Relaxed structures: Cs2Cu2SSe

One point defect at a time was put into Cs2Cu2SSe: S vacancy; Cu-on-S antisite. The perfect cell has 36 atoms. Its lattice was held, and the atoms relaxed.

Cs2Cu2SSe (Amm2), relaxed in r2SCAN+rVV10:
{"group": "Amm2", "cell": {"a": 5.072, "b": 5.351, "c": 15.064}, "sites": [["Cs", "2a", 0, 0, 0.9993], ["Cs", "2b", 0.5, 0, 0.2905], ["Cu", "4c", 0.2515, 0, 0.6375], ["S", "2b", 0.5, 0, 0.5225], ["Se", "2a", 0, 0, 0.7618]]}

A neutral S vacancy in Cs2Cu2SSe (Amm2), 36-atom cell, relaxed in HSE06:
{"group": "Imm2", "cell": {"a": 10.468, "b": 16.347, "c": 15.268}, "sites": [["Cs", "2a", 0, 0, 0.9545], ["Cs", "2b", 0, 0.5, 0.4595], ["Cs", "4c", 0.2486, 0.5, 0.7558], ["Cs", "4d", 0, 0.162, 0.4629], ["Cs", "4d", 0, 0.3355, 0.9568], ["Cs", "8e", 0.2434, 0.3298, 0.2488], ["Cu", "4c", 0.1117, 0, 0.615], ["Cu", "4c", 0.1245, 0.5, 0.119], ["Cu", "8e", 0.1233, 0.1642, 0.1105], ["Cu", "8e", 0.1243, 0.334, 0.6095], ["S", "2b", 0, 0.5, 0.2319], ["S", "4d", 0, 0.1645, 0.2241], ["S", "4d", 0, 0.3325, 0.7223], ["Se", "4c", 0.2447, 0.5, 0.9958], ["Se", "8e", 0.2482, 0.1656, 0.9883]]}

A neutral S vacancy in Cs2Cu2SSe (Amm2), 36-atom cell, relaxed in PBEsol:
{"group": "Imm2", "cell": {"a": 10.133, "b": 16.074, "c": 14.979}, "sites": [["Cs", "2a", 0, 0, 0.9624], ["Cs", "2b", 0, 0.5, 0.4575], ["Cs", "4c", 0.2489, 0, 0.2536], ["Cs", "4d", 0, 0.1648, 0.4591], ["Cs", "4d", 0, 0.3373, 0.9648], ["Cs", "8e", 0.2467, 0.1685, 0.7461], ["Cu", "4c", 0.1131, 0.5, 0.1146], ["Cu", "4c", 0.1256, 0, 0.6194], ["Cu", "8e", 0.124, 0.3352, 0.6111], ["Cu", "8e", 0.1248, 0.1661, 0.11], ["S", "2a", 0, 0, 0.734], ["S", "4d", 0, 0.1675, 0.2248], ["S", "4d", 0, 0.3349, 0.7265], ["Se", "4c", 0.2445, 0, 0.493], ["Se", "8e", 0.2483, 0.3339, 0.4858]]}

A neutral S vacancy in Cs2Cu2SSe (Amm2), 36-atom cell, relaxed in r2SCAN:
{"group": "Imm2", "cell": {"a": 10.23, "b": 16.345, "c": 15.201}, "sites": [["Cs", "2a", 0, 0, 0.9622], ["Cs", "2b", 0, 0.5, 0.4555], ["Cs", "4c", 0.2488, 0, 0.2543], ["Cs", "4d", 0, 0.1648, 0.4589], ["Cs", "4d", 0, 0.3372, 0.964], ["Cs", "8e", 0.2464, 0.1688, 0.7464], ["Cu", "4c", 0.1121, 0.5, 0.1155], ["Cu", "4c", 0.1252, 0, 0.6196], ["Cu", "8e", 0.1238, 0.3355, 0.6107], ["Cu", "8e", 0.1247, 0.1659, 0.1098], ["S", "2a", 0, 0, 0.7329], ["S", "4d", 0, 0.167, 0.2232], ["S", "4d", 0, 0.3353, 0.7248], ["Se", "4c", 0.2451, 0, 0.4953], ["Se", "8e", 0.2484, 0.3338, 0.4872]]}

A neutral S vacancy in Cs2Cu2SSe (Amm2), 36-atom cell, relaxed in r2SCAN+rVV10:
{"group": "Imm2", "cell": {"a": 10.145, "b": 16.054, "c": 15.064}, "sites": [["Cs", "2a", 0, 0, 0.5528], ["Cs", "2b", 0, 0.5, 0.0371], ["Cs", "4c", 0.2492, 0.5, 0.7446], ["Cs", "4d", 0, 0.1631, 0.0366], ["Cs", "4d", 0, 0.3352, 0.5409], ["Cs", "8e", 0.247, 0.3309, 0.2535], ["Cu", "4c", 0.1127, 0, 0.8818], ["Cu", "4c", 0.1253, 0.5, 0.3796], ["Cu", "8e", 0.1237, 0.1635, 0.3896], ["Cu", "8e", 0.1249, 0.3344, 0.8904], ["S", "2b", 0, 0.5, 0.265], ["S", "4d", 0, 0.1643, 0.274], ["S", "4d", 0, 0.3335, 0.7756], ["Se", "4c", 0.2464, 0.5, 0.5046], ["Se", "8e", 0.2483, 0.166, 0.5144]]}

A neutral Cu-on-S antisite in Cs2Cu2SSe (Amm2), 36-atom cell, spin-polarized, relaxed in HSE06:
{"group": "Imm2", "cell": {"a": 10.468, "b": 16.347, "c": 15.268}, "sites": [["Cs", "2a", 0, 0, 0.9797], ["Cs", "2b", 0, 0.5, 0.459], ["Cs", "4c", 0.2467, 0.5, 0.7513], ["Cs", "4d", 0, 0.167, 0.4562], ["Cs", "4d", 0, 0.3316, 0.9564], ["Cs", "8e", 0.2475, 0.3343, 0.2531], ["Cu", "2a", 0, 0, 0.7313], ["Cu", "4c", 0.1133, 0, 0.5942], ["Cu", "4c", 0.1239, 0.5, 0.1131], ["Cu", "8e", 0.1233, 0.331, 0.6135], ["Cu", "8e", 0.1246, 0.1692, 0.1137], ["S", "2b", 0, 0.5, 0.2266], ["S", "4d", 0, 0.1683, 0.2262], ["S", "4d", 0, 0.3299, 0.7267], ["Se", "4c", 0.236, 0.5, 0.9858], ["Se", "8e", 0.2491, 0.3325, 0.492]]}

A neutral Cu-on-S antisite in Cs2Cu2SSe (Amm2), 36-atom cell, spin-polarized, relaxed in PBEsol:
{"group": "Imm2", "cell": {"a": 10.133, "b": 16.074, "c": 14.979}, "sites": [["Cs", "2a", 0, 0, 0.9606], ["Cs", "2b", 0, 0.5, 0.4807], ["Cs", "4c", 0.248, 0, 0.2486], ["Cs", "4d", 0, 0.1685, 0.4589], ["Cs", "4d", 0, 0.3332, 0.959], ["Cs", "8e", 0.2483, 0.3355, 0.2498], ["Cu", "2b", 0, 0.5, 0.2335], ["Cu", "4c", 0.1151, 0.5, 0.0978], ["Cu", "4c", 0.1254, 0, 0.6136], ["Cu", "8e", 0.124, 0.1683, 0.1134], ["Cu", "8e", 0.1249, 0.3303, 0.6139], ["S", "2a", 0, 0, 0.7283], ["S", "4d", 0, 0.169, 0.2285], ["S", "4d", 0, 0.3306, 0.7285], ["Se", "4c", 0.2377, 0, 0.484], ["Se", "8e", 0.2496, 0.1674, 0.989]]}

A neutral Cu-on-S antisite in Cs2Cu2SSe (Amm2), 36-atom cell, spin-polarized, relaxed in r2SCAN:
{"group": "Imm2", "cell": {"a": 10.23, "b": 16.345, "c": 15.201}, "sites": [["Cs", "2a", 0, 0, 0.9601], ["Cs", "2b", 0, 0.5, 0.4819], ["Cs", "4c", 0.2478, 0, 0.249], ["Cs", "4d", 0, 0.1684, 0.4585], ["Cs", "4d", 0, 0.3332, 0.9582], ["Cs", "8e", 0.2489, 0.3354, 0.2504], ["Cu", "2b", 0, 0.5, 0.2318], ["Cu", "4c", 0.1141, 0.5, 0.0976], ["Cu", "4c", 0.1251, 0, 0.613], ["Cu", "8e", 0.1238, 0.1684, 0.1135], ["Cu", "8e", 0.125, 0.3302, 0.6138], ["S", "2a", 0, 0, 0.7264], ["S", "4d", 0, 0.1691, 0.2272], ["S", "4d", 0, 0.331, 0.7269], ["Se", "4c", 0.2383, 0, 0.4854], ["Se", "8e", 0.2493, 0.1676, 0.9907]]}

A neutral Cu-on-S antisite in Cs2Cu2SSe (Amm2), 36-atom cell, spin-polarized, relaxed in r2SCAN+rVV10:
{"group": "Imm2", "cell": {"a": 10.145, "b": 16.054, "c": 15.064}, "sites": [["Cs", "2a", 0, 0, 0.5169], ["Cs", "2b", 0, 0.5, 0.0403], ["Cs", "4c", 0.2487, 0.5, 0.7511], ["Cs", "4d", 0, 0.1664, 0.0419], ["Cs", "4d", 0, 0.3318, 0.5419], ["Cs", "8e", 0.2477, 0.1642, 0.7495], ["Cu", "2a", 0, 0, 0.7654], ["Cu", "4c", 0.1147, 0, 0.9007], ["Cu", "4c", 0.1254, 0.5, 0.3871], ["Cu", "8e", 0.1238, 0.3317, 0.8869], ["Cu", "8e", 0.125, 0.1706, 0.3864], ["S", "2b", 0, 0.5, 0.2725], ["S", "4d", 0, 0.1697, 0.272], ["S", "4d", 0, 0.3315, 0.7718], ["Se", "4c", 0.2395, 0.5, 0.5156], ["Se", "8e", 0.2493, 0.3322, 0.011]]}
